Relaxed surfaces of ZrSc3As4 (Pm-3m)

Miller indices refer to the conventional cell with roughly a = 5.5 Å. A slab's termination, or an adsorbate's site, needn't be the most stable one. Unless it was free, the lattice is the bulk crystal's, which may come from another functional.

A (100) slab (8 As, 6 Sc and 2 Zr atoms), relaxed in RPBE with the first 8 atoms held:
16
Lattice="5.5188 0 0 0 5.5188 0 0 0 23.2782" pbc="T T F"
As 2.759 0 6.095
As 0 2.759 6.095
Zr 0 0 6.421
Sc 2.759 2.759 6.378
As 0 0 9.009
Sc 2.759 0 9.009
Sc 0 2.759 9.009
As 2.759 2.759 9.009
As 2.759 0 11.727
As 0 2.759 11.727
Zr 0 0 11.751
Sc 2.759 2.759 11.795
Sc 2.759 0 14.381
Sc 0 2.759 14.381
As 0 0 14.617
As 2.759 2.759 14.624

A (100) slab with O added as an adsorbate (16 As, 1 O, 12 Sc and 4 Zr atoms), relaxed in RPBE with the first 16 atoms held:
33
Lattice="5.5188 5.5188 0 -5.5188 5.5188 0 0 0 23.2782" pbc="T T F"
As 0 0 6.142
As -2.759 2.759 6.143
As 2.759 2.759 6.143
As 0 5.519 6.142
Sc 0 2.759 6.364
Sc -2.759 5.519 6.364
Sc 2.759 5.519 6.364
Sc 0 8.278 6.364
Zr 0 0 9.009
Sc -2.759 2.759 9.009
As 0 2.759 9.009
Sc 2.759 2.759 9.009
As -2.759 5.519 9.009
Zr 0 5.519 9.009
As 2.759 5.519 9.009
As 0 8.278 9.009
As -2.759 2.759 11.745
As 2.759 2.759 11.745
As 0 5.519 11.713
As 0 0 11.79
Sc 0 2.723 11.794
Sc -2.796 5.519 11.794
Sc 2.796 5.519 11.794
Sc 0 8.315 11.794
Zr 0 5.519 14.324
Sc -2.759 2.759 14.422
Sc 2.759 2.759 14.422
As 0 2.815 14.64
As -2.703 5.519 14.64
As 2.703 5.519 14.64
As 0 8.222 14.64
Zr 0 0 15.124
O 0 0 16.881

A (100) slab with O added as an adsorbate (16 As, 1 O, 12 Sc and 4 Zr atoms), relaxed in RPBE with the first 16 atoms held:
33
Lattice="5.5188 5.5188 0 -5.5188 5.5188 0 0 0 23.2782" pbc="T T F"
As 0 2.759 6.095
As -2.759 5.519 6.095
As 2.759 5.519 6.095
As 0 8.278 6.095
Zr 0 0 6.421
Sc -2.759 2.759 6.378
Sc 2.759 2.759 6.378
Zr 0 5.519 6.421
As 0 0 9.009
As -2.759 2.759 9.009
Sc 0 2.759 9.009
As 2.759 2.759 9.009
Sc -2.759 5.519 9.009
As 0 5.519 9.009
Sc 2.759 5.519 9.009
Sc 0 8.278 9.009
As -2.737 5.53 11.71
As -0.011 8.256 11.71
As -0.017 2.746 11.774
Sc -2.772 2.772 11.765
Sc 2.739 2.779 11.788
Zr -5.496 5.496 11.762
Zr 0.02 5.499 11.753
As 2.772 5.536 11.774
Sc -2.633 5.689 14.355
Sc -0.171 8.152 14.355
Sc -0.102 2.618 14.479
As -5.305 5.305 14.532
Sc 2.901 5.62 14.479
As 0.077 5.442 14.648
As 2.692 2.827 14.663
As -3.032 3.032 14.712
O -1.742 1.742 15.402

A (100) slab (16 As, 12 Sc and 4 Zr atoms), relaxed in RPBE with the first 16 atoms held:
32
Lattice="5.5188 5.5188 0 -5.5188 5.5188 0 0 0 23.2782" pbc="T T F"
As 0 0 6.142
As -2.759 2.759 6.143
As 2.759 2.759 6.143
As 0 5.519 6.142
Sc 0 2.759 6.364
Sc -2.759 5.519 6.364
Sc 2.759 5.519 6.364
Sc 0 8.278 6.364
Zr 0 0 9.009
Sc -2.759 2.759 9.009
As 0 2.759 9.009
Sc 2.759 2.759 9.009
As -2.759 5.519 9.009
Zr 0 5.519 9.009
As 2.759 5.519 9.009
As 0 8.278 9.009
As 0 0 11.73
As -2.759 2.759 11.736
As 2.759 2.759 11.736
As 0 5.519 11.726
Sc 0 2.76 11.778
Sc -2.759 5.519 11.778
Sc 2.759 5.519 11.778
Sc 0 8.278 11.778
Zr 0 0 14.328
Zr 0 5.519 14.325
Sc -2.759 2.759 14.373
Sc 2.759 2.759 14.373
As 0 2.76 14.661
As -2.759 5.519 14.661
As 2.759 5.519 14.661
As 0 8.278 14.661
